Relaxed surfaces of RhCo7 (Fm-3m)

Miller indices refer to the conventional cell with roughly a = 7.1 Å. A slab's termination, or an adsorbate's site, needn't be the most stable one. Unless it was free, the lattice is the bulk crystal's, which may come from another functional.

A (111) slab (21 Co and 3 Rh atoms, net moment 42.2 μB), relaxed in r2SCAN with the first 8 atoms held:
24
Lattice="5.0523 0 0 -2.5261 4.3754 0 0 0 24.653" pbc="T T F"
Co 0 1.458 11.295
Co 2.526 1.458 11.295
Co -1.263 3.646 11.295
Co 1.263 3.646 11.295
Co 1.263 0.729 13.358
Co 3.789 0.729 13.358
Rh 0 2.917 13.358
Co 2.526 2.917 13.358
Co 1.286 0.743 7.231
Co 3.766 0.743 7.231
Co 2.526 2.89 7.231
Co 0 2.917 7.268
Rh 0 0 9.208
Co 2.526 0.005 9.212
Co 1.267 2.185 9.212
Co 3.785 2.185 9.212
Co 0 0 15.432
Co 2.526 0.009 15.448
Co 1.271 2.183 15.448
Co 3.781 2.183 15.448
Co 0 1.455 17.373
Co -1.266 3.648 17.373
Co 1.266 3.648 17.373
Rh 2.526 1.458 17.513

A (110) slab (35 Co and 5 Rh atoms, net moment 71 μB), relaxed in r2SCAN with the first 16 atoms held:
40
Lattice="5.0523 0 0 0 7.145 0 0 0 25.7077" pbc="T T F"
Rh 0 0 10.959
Co 2.526 0 10.959
Co 0 3.573 10.959
Co 2.526 3.573 10.959
Co 1.263 1.786 12.222
Co 3.789 1.786 12.222
Co 1.263 5.359 12.222
Co 3.789 5.359 12.222
Co 0 0 13.485
Co 2.526 0 13.485
Co 0 3.573 13.485
Rh 2.526 3.573 13.485
Co 1.263 1.786 14.748
Co 3.789 1.786 14.748
Co 1.263 5.359 14.748
Co 3.789 5.359 14.748
Co 1.238 1.648 7.367
Co 3.814 1.648 7.367
Co 1.238 5.497 7.367
Co 3.814 5.497 7.367
Rh 2.526 3.573 8.273
Co 0 3.573 8.389
Co 0 0 8.471
Co 2.526 0 8.495
Co 1.264 1.831 9.713
Co 3.788 1.831 9.713
Co 1.264 5.314 9.713
Co 3.788 5.314 9.713
Rh 0 0 16.005
Co 2.526 0 15.971
Co 0 3.573 15.979
Co 2.526 3.573 16.037
Co 1.275 1.819 17.289
Co 3.777 1.819 17.289
Co 1.275 5.326 17.289
Co 3.777 5.326 17.289
Co 2.526 0 18.281
Co 0 3.573 18.317
Co 0 0 18.377
Rh 2.526 3.573 18.545

A (331) slab (49 Co and 7 Rh atoms, net moment 99.3 μB), relaxed in r2SCAN with the first 20 atoms held:
56
Lattice="5.0523 0 0 2.5261 11.0112 0 0 0 25.8143" pbc="T T F"
Co 2.526 1.739 11.268
Co 5.052 1.739 11.268
Co 3.789 7.244 11.268
Co 6.315 7.244 11.268
Co 1.263 3.767 12.088
Co 3.789 3.767 12.088
Co 2.526 9.273 12.088
Rh 5.052 9.273 12.088
Co 1.263 0.29 12.907
Co 3.789 0.29 12.907
Co 2.526 5.795 12.907
Co 5.052 5.795 12.907
Co 2.526 2.318 13.727
Rh 5.052 2.318 13.727
Co 3.789 7.824 13.727
Co 6.315 7.824 13.727
Co 1.263 4.347 14.546
Co 3.789 4.347 14.546
Co 2.526 9.852 14.546
Co 5.052 9.852 14.546
Co 1.285 2.817 7.372
Co 3.767 2.817 7.372
Co 2.526 4.723 8.06
Co 5.052 4.722 8.122
Co 3.814 10.063 8.225
Co 6.29 10.063 8.225
Rh 5.052 1.135 8.676
Co 2.526 1.164 8.796
Co 3.806 6.708 8.844
Co 6.299 6.708 8.844
Co 1.265 3.18 9.648
Co 3.788 3.18 9.648
Co 5.052 8.63 9.629
Co 2.526 8.65 9.652
Rh 2.526 5.242 10.436
Co 5.052 5.243 10.458
Co 3.789 10.746 10.454
Co 6.315 10.746 10.454
Co 5.052 6.372 15.325
Co 1.272 0.84 15.375
Co 3.781 0.84 15.375
Rh 2.526 6.379 15.362
Co 2.526 2.876 16.146
Co 5.052 2.89 16.196
Co 3.777 8.431 16.193
Co 6.328 8.431 16.193
Co 2.526 10.464 16.912
Co 1.254 4.886 17.021
Co 3.798 4.886 17.021
Rh 5.052 10.425 17.044
Co 5.052 6.88 17.569
Co 1.246 1.483 17.699
Co 3.807 1.483 17.699
Co 2.526 6.869 17.69
Co 2.526 3.413 18.421
Rh 5.052 3.448 18.63

A (211) slab (49 Co and 7 Rh atoms, net moment 99.8 μB), relaxed in r2SCAN with the first 20 atoms held:
56
Lattice="5.0523 0 0 0 12.3756 0 0 0 24.5493" pbc="T T F"
Rh 0 4.125 10.816
Co 2.526 4.125 10.816
Co 0 10.313 10.816
Co 2.526 10.313 10.816
Co 1.263 2.063 11.545
Co 3.789 2.063 11.545
Co 1.263 8.25 11.545
Co 3.789 8.25 11.545
Co 0 0 12.275
Rh 2.526 0 12.275
Co 0 6.188 12.275
Co 2.526 6.188 12.275
Co 1.263 4.125 13.004
Co 3.789 4.125 13.004
Co 1.263 10.313 13.004
Co 3.789 10.313 13.004
Co 0 2.063 13.733
Co 2.526 2.063 13.733
Rh 0 8.25 13.733
Co 2.526 8.25 13.733
Co 1.308 2.067 7.356
Co 3.744 2.067 7.356
Rh 0 12.363 7.878
Co 2.526 0.011 8.034
Co 2.526 5.994 8.089
Co 0 6.176 8.143
Co 1.259 4.076 8.62
Co 3.793 4.076 8.62
Co 1.256 10.336 8.746
Co 3.796 10.336 8.746
Rh 2.526 8.235 9.237
Co 0 2.013 9.375
Co 2.526 2.041 9.41
Co 0 8.272 9.397
Co 1.277 6.201 10.137
Co 3.775 6.201 10.137
Co 1.245 12.356 10.077
Co 3.807 12.356 10.077
Co 1.272 6.202 14.454
Co 3.78 6.202 14.454
Co 1.234 12.363 14.454
Co 3.818 12.363 14.454
Co 0 4.131 15.166
Rh 2.526 4.11 15.198
Co 0 10.323 15.207
Co 2.526 10.329 15.214
Co 1.229 2.063 15.932
Co 3.823 2.063 15.932
Co 1.293 8.261 15.851
Co 3.759 8.261 15.851
Co 2.526 0.08 16.463
Co 0 6.227 16.519
Co 2.526 6.241 16.539
Rh 0 12.343 16.63
Co 1.216 4.26 17.245
Co 3.836 4.26 17.245
